Relaxed structures from a DFT study of cyclo[C(CH)CCHCHCH] adsorbed on Si-terminated IrSi(011) (axes b < a < c)

They can include metastable forms and reference structures, such as a clean host or a free molecule. Learned potentials proposed many of the starting structures, and made any amorphous part.

A slab (C6H4Ir48Si48), relaxed in rev-vdW-DF2 with the first 48 atoms held:
106
Lattice="13.176 0 0 -5.5698 11.9409 0 0 0 25" pbc="T T F"
Si 6.923 2.416 6
Si -0.296 2.818 6
Si 2.237 5.401 6
Si 8.194 5.803 6
Si -2.449 8.386 6
Si 3.507 8.788 6
Si 6.04 11.371 6
Si -1.179 11.774 6
Ir 0.398 0.6 6.788
Ir 4.62 2.107 6.788
Ir 8.888 3.585 6.788
Ir -0.066 5.092 6.788
Ir 4.201 6.571 6.788
Ir 8.423 8.078 6.788
Ir -0.485 9.556 6.788
Ir 3.737 11.063 6.788
Ir 6.696 0.194 7.05
Ir 10.963 1.672 7.05
Ir 2.009 3.179 7.05
Ir 6.277 4.657 7.05
Ir -2.677 6.164 7.05
Ir 1.59 7.643 7.05
Ir 5.812 9.15 7.05
Ir -3.096 10.628 7.05
Si 2.703 0.961 7.837
Si 8.66 1.364 7.837
Si 11.193 3.947 7.837
Si 3.973 4.349 7.837
Si 6.506 6.932 7.837
Si -0.713 7.334 7.837
Si 1.82 9.917 7.837
Si 7.777 10.319 7.837
Si 12.434 0.724 8.916
Si 5.215 1.126 8.916
Si 7.747 3.709 8.916
Si 0.528 4.111 8.916
Si 3.061 6.694 8.916
Si 9.018 7.096 8.916
Si -1.625 9.68 8.916
Si 4.331 10.082 8.916
Ir 10.131 0.415 9.704
Ir 1.222 1.894 9.704
Ir 5.444 3.401 9.704
Ir 9.712 4.879 9.704
Ir 0.758 6.386 9.704
Ir 5.025 7.864 9.704
Ir -3.929 9.371 9.704
Ir 0.339 10.849 9.704
Ir 7.52 1.498 9.911
Ir -1.377 2.97 9.905
Ir 2.839 4.486 9.914
Ir -1.853 7.467 9.905
Ir 2.429 8.943 9.905
Ir 6.64 10.471 9.948
Ir -2.257 11.93 9.9
Ir 7.14 5.998 9.977
Si 3.51 2.266 10.743
Si 9.507 2.637 10.73
Si -1.17 5.244 10.733
Si 4.828 5.629 10.725
Si 7.298 8.286 10.733
Si 0.128 8.618 10.721
Si 2.627 11.221 10.731
Si -4.535 11.608 10.723
Si 0.099 2.111 11.883
Si 6.121 2.443 11.89
Si 8.576 5.026 11.869
Si 1.423 5.432 11.873
Si 3.914 8.047 11.876
Si -3.279 8.422 11.866
Si -0.789 11.059 11.876
Si 5.23 11.407 11.873
Ir -2.545 6.201 12.542
Ir 1.585 7.783 12.544
Ir -3.095 10.763 12.545
Ir 6.834 0.235 12.581
Ir 10.967 1.805 12.562
Ir 2.148 3.226 12.586
Ir 6.247 4.757 12.564
Ir 5.922 9.201 12.598
Ir 3.651 5.813 12.742
Ir 7.94 7.176 12.723
Ir 4.177 1.292 12.788
Ir 8.367 2.821 12.793
Ir -0.506 4.292 12.799
Ir -1.03 8.805 12.772
Ir 3.292 10.252 12.78
Ir 7.47 11.792 12.755
Si 9.091 0.587 13.413
Si 1.838 1.004 13.407
Si 4.395 3.574 13.425
Si 10.34 3.992 13.416
Si -0.292 6.579 13.393
Si 0.949 9.962 13.405
Si 5.616 6.919 13.54
Si 8.205 9.597 13.462
C 8.194 8.146 14.657
C 5.676 8.366 14.712
H 4.78 8.704 15.242
H -2.888 7.806 15.428
C 6.938 8.373 15.412
C 9.236 7.97 15.651
C 7.269 8.416 16.765
C 8.666 8.151 16.902
H 6.575 8.607 17.582
H 9.207 8.137 17.847

A slab (C6H4Ir48Si48), relaxed in rev-vdW-DF2 with the first 48 atoms held:
106
Lattice="13.176 0 0 -5.5698 11.9409 0 0 0 25" pbc="T T F"
Si 6.923 2.416 6
Si -0.296 2.818 6
Si 2.237 5.401 6
Si 8.194 5.803 6
Si -2.449 8.386 6
Si 3.507 8.788 6
Si 6.04 11.371 6
Si -1.179 11.774 6
Ir 0.398 0.6 6.788
Ir 4.62 2.107 6.788
Ir 8.888 3.585 6.788
Ir -0.066 5.092 6.788
Ir 4.201 6.571 6.788
Ir 8.423 8.078 6.788
Ir -0.485 9.556 6.788
Ir 3.737 11.063 6.788
Ir 6.696 0.194 7.05
Ir 10.963 1.672 7.05
Ir 2.009 3.179 7.05
Ir 6.277 4.657 7.05
Ir -2.677 6.164 7.05
Ir 1.59 7.643 7.05
Ir 5.812 9.15 7.05
Ir -3.096 10.628 7.05
Si 2.703 0.961 7.837
Si 8.66 1.364 7.837
Si 11.193 3.947 7.837
Si 3.973 4.349 7.837
Si 6.506 6.932 7.837
Si -0.713 7.334 7.837
Si 1.82 9.917 7.837
Si 7.777 10.319 7.837
Si 12.434 0.724 8.916
Si 5.215 1.126 8.916
Si 7.747 3.709 8.916
Si 0.528 4.111 8.916
Si 3.061 6.694 8.916
Si 9.018 7.096 8.916
Si -1.625 9.68 8.916
Si 4.331 10.082 8.916
Ir 10.131 0.415 9.704
Ir 1.222 1.894 9.704
Ir 5.444 3.401 9.704
Ir 9.712 4.879 9.704
Ir 0.758 6.386 9.704
Ir 5.025 7.864 9.704
Ir -3.929 9.371 9.704
Ir 0.339 10.849 9.704
Ir 7.523 1.502 9.945
Ir -1.377 2.972 9.907
Ir 2.832 4.484 9.909
Ir 7.112 5.961 9.919
Ir -1.847 7.473 9.915
Ir 2.426 8.939 9.912
Ir 6.637 10.456 9.909
Ir -2.264 11.925 9.932
Si 3.51 2.279 10.747
Si 9.511 2.65 10.719
Si -1.17 5.251 10.733
Si 4.811 5.633 10.733
Si 7.306 8.242 10.729
Si 0.159 8.593 10.736
Si 2.614 11.227 10.741
Si -4.567 11.62 10.729
Si -0.754 11.001 11.79
Si 0.101 2.102 11.869
Si 6.076 2.454 11.864
Si 8.569 5.092 11.879
Si 1.432 5.466 11.886
Si 3.874 8.086 11.891
Si -3.249 8.427 11.867
Si 5.217 11.408 11.886
Ir 10.962 1.795 12.549
Ir 6.741 0.261 12.598
Ir 2.13 3.241 12.586
Ir 6.263 4.781 12.578
Ir -2.55 6.206 12.571
Ir 1.581 7.776 12.631
Ir 5.935 9.214 12.568
Ir -3.022 10.745 12.639
Ir -1.013 8.787 12.743
Ir 4.133 1.282 12.82
Ir 8.348 2.829 12.758
Ir -0.513 4.285 12.788
Ir 3.676 5.832 12.793
Ir 7.979 7.294 12.785
Ir 3.23 10.264 12.783
Ir 7.504 11.812 12.777
Si 9.065 0.593 13.402
Si 4.358 3.586 13.414
Si 10.319 3.989 13.389
Si -0.298 6.564 13.429
Si 5.643 6.992 13.397
Si 8.185 9.577 13.388
Si 0.912 9.946 13.608
Si 1.734 1.15 13.663
C -2.236 11.586 14.382
C 0.447 11.464 14.591
C -0.922 11.919 14.905
C 2.32 0.309 15.319
H 1.157 11.807 15.351
H -4.075 11.616 15.665
C 4.434 0.806 16.095
C 3.112 0.987 16.347
H 5.262 1.204 16.682
H 2.685 1.541 17.181

A slab (C6H4Ir48Si48), relaxed in rev-vdW-DF2 with the first 48 atoms held:
106
Lattice="13.176 0 0 -5.5698 11.9409 0 0 0 25" pbc="T T F"
Si 6.923 2.416 6
Si -0.296 2.818 6
Si 2.237 5.401 6
Si 8.194 5.803 6
Si -2.449 8.386 6
Si 3.507 8.788 6
Si 6.04 11.371 6
Si -1.179 11.774 6
Ir 0.398 0.6 6.788
Ir 4.62 2.107 6.788
Ir 8.888 3.585 6.788
Ir -0.066 5.092 6.788
Ir 4.201 6.571 6.788
Ir 8.423 8.078 6.788
Ir -0.485 9.556 6.788
Ir 3.737 11.063 6.788
Ir 6.696 0.194 7.05
Ir 10.963 1.672 7.05
Ir 2.009 3.179 7.05
Ir 6.277 4.657 7.05
Ir -2.677 6.164 7.05
Ir 1.59 7.643 7.05
Ir 5.812 9.15 7.05
Ir -3.096 10.628 7.05
Si 2.703 0.961 7.837
Si 8.66 1.364 7.837
Si 11.193 3.947 7.837
Si 3.973 4.349 7.837
Si 6.506 6.932 7.837
Si -0.713 7.334 7.837
Si 1.82 9.917 7.837
Si 7.777 10.319 7.837
Si 12.434 0.724 8.916
Si 5.215 1.126 8.916
Si 7.747 3.709 8.916
Si 0.528 4.111 8.916
Si 3.061 6.694 8.916
Si 9.018 7.096 8.916
Si -1.625 9.68 8.916
Si 4.331 10.082 8.916
Ir 10.131 0.415 9.704
Ir 1.222 1.894 9.704
Ir 5.444 3.401 9.704
Ir 9.712 4.879 9.704
Ir 0.758 6.386 9.704
Ir 5.025 7.864 9.704
Ir -3.929 9.371 9.704
Ir 0.339 10.849 9.704
Ir 7.522 1.497 9.911
Ir 2.831 4.482 9.907
Ir 7.114 5.959 9.907
Ir 2.432 8.946 9.899
Ir 6.636 10.452 9.913
Ir -2.26 11.927 9.904
Ir -1.356 3.008 9.961
Ir -1.85 7.482 9.956
Si 3.515 2.26 10.739
Si 9.508 2.645 10.72
Si -1.183 5.293 10.741
Si 4.814 5.634 10.721
Si 7.313 8.237 10.738
Si 0.152 8.626 10.717
Si 2.625 11.223 10.748
Si -4.552 11.596 10.727
Si 0.098 2.061 11.869
Si 6.117 2.457 11.876
Si 8.597 5.075 11.873
Si 1.413 5.446 11.871
Si 3.911 8.087 11.875
Si -3.254 8.427 11.869
Si -0.776 11.076 11.883
Si 5.241 11.402 11.886
Ir 6.275 4.807 12.549
Ir 1.603 7.788 12.533
Ir 6.84 0.253 12.598
Ir 10.947 1.781 12.553
Ir 2.149 3.227 12.566
Ir -2.558 6.222 12.607
Ir 5.958 9.202 12.599
Ir -3.086 10.77 12.559
Ir -0.525 4.21 12.739
Ir -1.011 8.813 12.746
Ir 4.189 1.315 12.805
Ir 8.351 2.837 12.75
Ir 3.663 5.832 12.773
Ir 7.984 7.281 12.787
Ir 3.298 10.258 12.796
Ir 7.489 11.789 12.789
Si 9.089 0.598 13.423
Si 1.857 1.015 13.413
Si 4.4 3.605 13.401
Si 5.638 6.987 13.407
Si 8.216 9.558 13.415
Si 0.957 9.966 13.407
Si 10.321 3.936 13.507
Si -0.271 6.623 13.472
C -0.255 5.267 14.733
C 10.403 5.433 14.656
H 0.653 4.983 15.275
C -1.521 5.226 15.417
H 8.304 5.738 15.423
C 9.363 5.617 15.646
C -1.851 5.214 16.777
C 9.935 5.48 16.907
H -1.153 5.051 17.596
H 9.393 5.521 17.851

A slab (C6H4Ir48Si48), relaxed in rev-vdW-DF2 with the first 48 atoms held:
106
Lattice="13.176 0 0 -5.5698 11.9409 0 0 0 25" pbc="T T F"
Si 6.923 2.416 6
Si -0.296 2.818 6
Si 2.237 5.401 6
Si 8.194 5.803 6
Si -2.449 8.386 6
Si 3.507 8.788 6
Si 6.04 11.371 6
Si -1.179 11.774 6
Ir 0.398 0.6 6.788
Ir 4.62 2.107 6.788
Ir 8.888 3.585 6.788
Ir -0.066 5.092 6.788
Ir 4.201 6.571 6.788
Ir 8.423 8.078 6.788
Ir -0.485 9.556 6.788
Ir 3.737 11.063 6.788
Ir 6.696 0.194 7.05
Ir 10.963 1.672 7.05
Ir 2.009 3.179 7.05
Ir 6.277 4.657 7.05
Ir -2.677 6.164 7.05
Ir 1.59 7.643 7.05
Ir 5.812 9.15 7.05
Ir -3.096 10.628 7.05
Si 2.703 0.961 7.837
Si 8.66 1.364 7.837
Si 11.193 3.947 7.837
Si 3.973 4.349 7.837
Si 6.506 6.932 7.837
Si -0.713 7.334 7.837
Si 1.82 9.917 7.837
Si 7.777 10.319 7.837
Si 12.434 0.724 8.916
Si 5.215 1.126 8.916
Si 7.747 3.709 8.916
Si 0.528 4.111 8.916
Si 3.061 6.694 8.916
Si 9.018 7.096 8.916
Si -1.625 9.68 8.916
Si 4.331 10.082 8.916
Ir 10.131 0.415 9.704
Ir 1.222 1.894 9.704
Ir 5.444 3.401 9.704
Ir 9.712 4.879 9.704
Ir 0.758 6.386 9.704
Ir 5.025 7.864 9.704
Ir -3.929 9.371 9.704
Ir 0.339 10.849 9.704
Ir 7.523 1.498 9.912
Ir -1.38 2.974 9.911
Ir 2.833 4.487 9.905
Ir 7.113 5.958 9.91
Ir 2.442 8.954 9.881
Ir 6.637 10.457 9.91
Ir -2.26 11.93 9.911
Ir -1.829 7.51 9.976
Si 3.51 2.272 10.719
Si 9.503 2.643 10.745
Si -1.177 5.255 10.735
Si 4.817 5.632 10.721
Si 7.298 8.239 10.734
Si 0.169 8.64 10.691
Si -4.566 11.609 10.735
Si 2.624 11.223 10.753
Si 0.076 2.109 11.88
Si 6.13 2.443 11.883
Si 8.574 5.09 11.89
Si 1.394 5.447 11.91
Si 3.901 8.08 11.865
Si -3.318 8.406 11.864
Si -0.776 11.035 11.871
Si 5.227 11.428 11.891
Ir 1.583 7.794 12.436
Ir -3.116 10.76 12.545
Ir 6.823 0.22 12.589
Ir 10.952 1.819 12.594
Ir 2.145 3.232 12.554
Ir 6.263 4.794 12.561
Ir -2.554 6.189 12.556
Ir 5.935 9.211 12.585
Ir -1.104 8.749 12.705
Ir 4.176 1.292 12.764
Ir 8.348 2.845 12.793
Ir -0.51 4.297 12.768
Ir 3.653 5.827 12.762
Ir 7.958 7.28 12.794
Ir 3.292 10.249 12.805
Ir 7.467 11.806 12.798
Si 9.065 0.599 13.416
Si 1.841 1.025 13.387
Si 4.392 3.583 13.389
Si 10.329 4.012 13.434
Si 5.621 6.986 13.407
Si 8.178 9.569 13.417
Si 0.983 9.889 13.502
Si -0.282 6.58 13.573
C -0.43 9.44 14.712
H -1.242 11.502 15.03
C -0.149 6.993 15.372
C -1.062 10.508 15.437
C -0.34 8.318 15.696
H -0.107 6.253 16.179
C -1.253 10.131 16.778
C -0.785 8.828 16.956
H -1.678 10.767 17.553
H -0.833 8.243 17.873

A slab (C6H4Ir48Si48), relaxed in rev-vdW-DF2 with the first 48 atoms held:
106
Lattice="13.176 0 0 -5.5698 11.9409 0 0 0 25" pbc="T T F"
Si 6.923 2.416 6
Si -0.296 2.818 6
Si 2.237 5.401 6
Si 8.194 5.803 6
Si -2.449 8.386 6
Si 3.507 8.788 6
Si 6.04 11.371 6
Si -1.179 11.774 6
Ir 0.398 0.6 6.788
Ir 4.62 2.107 6.788
Ir 8.888 3.585 6.788
Ir -0.066 5.092 6.788
Ir 4.201 6.571 6.788
Ir 8.423 8.078 6.788
Ir -0.485 9.556 6.788
Ir 3.737 11.063 6.788
Ir 6.696 0.194 7.05
Ir 10.963 1.672 7.05
Ir 2.009 3.179 7.05
Ir 6.277 4.657 7.05
Ir -2.677 6.164 7.05
Ir 1.59 7.643 7.05
Ir 5.812 9.15 7.05
Ir -3.096 10.628 7.05
Si 2.703 0.961 7.837
Si 8.66 1.364 7.837
Si 11.193 3.947 7.837
Si 3.973 4.349 7.837
Si 6.506 6.932 7.837
Si -0.713 7.334 7.837
Si 1.82 9.917 7.837
Si 7.777 10.319 7.837
Si 12.434 0.724 8.916
Si 5.215 1.126 8.916
Si 7.747 3.709 8.916
Si 0.528 4.111 8.916
Si 3.061 6.694 8.916
Si 9.018 7.096 8.916
Si -1.625 9.68 8.916
Si 4.331 10.082 8.916
Ir 10.131 0.415 9.704
Ir 1.222 1.894 9.704
Ir 5.444 3.401 9.704
Ir 9.712 4.879 9.704
Ir 0.758 6.386 9.704
Ir 5.025 7.864 9.704
Ir -3.929 9.371 9.704
Ir 0.339 10.849 9.704
Ir 7.513 1.49 9.928
Ir -1.377 2.968 9.905
Ir 2.832 4.492 9.902
Ir 7.112 5.955 9.898
Ir -1.854 7.467 9.918
Ir 2.423 8.932 9.896
Ir 6.637 10.454 9.909
Ir 3.324 0.033 9.978
Si 3.496 2.31 10.74
Si 9.52 2.636 10.713
Si -1.179 5.246 10.727
Si 4.813 5.638 10.726
Si 7.309 8.235 10.728
Si 0.133 8.604 10.713
Si 2.664 11.202 10.713
Si -4.57 11.608 10.732
Si 6.05 2.454 11.814
Si -0.834 10.985 11.84
Si 0.085 2.091 11.879
Si 8.563 5.073 11.866
Si 1.424 5.401 11.877
Si 3.888 8.066 11.88
Si -3.269 8.403 11.883
Si 5.215 11.431 11.892
Ir 6.261 4.787 12.521
Ir 1.582 7.742 12.536
Ir 6.744 0.194 12.554
Ir 10.938 1.816 12.574
Ir 2.166 3.2 12.568
Ir -2.572 6.177 12.576
Ir 5.929 9.201 12.563
Ir -3.136 10.736 12.562
Ir 8.292 2.79 12.701
Ir 4.164 1.202 12.781
Ir -0.527 4.271 12.773
Ir 3.656 5.811 12.777
Ir 7.961 7.263 12.779
Ir -1.024 8.776 12.773
Ir 3.295 10.286 12.772
Ir 7.455 11.799 12.79
Si 1.822 1.014 13.448
Si 10.281 3.956 13.425
Si -0.301 6.536 13.398
Si 5.635 6.966 13.401
Si 8.177 9.544 13.409
Si 0.989 9.89 13.37
Si 4.393 3.632 13.544
Si 9.159 0.613 13.643
C 6.912 0.846 14.46
C 4.772 2.171 14.659
C 6.111 1.786 15.112
C 8.137 0.576 15.309
H 3.998 2.045 15.432
H 2.657 11.469 15.642
C 6.797 2.179 16.333
C 7.992 1.523 16.434
H 6.409 2.906 17.046
H 8.705 1.617 17.253
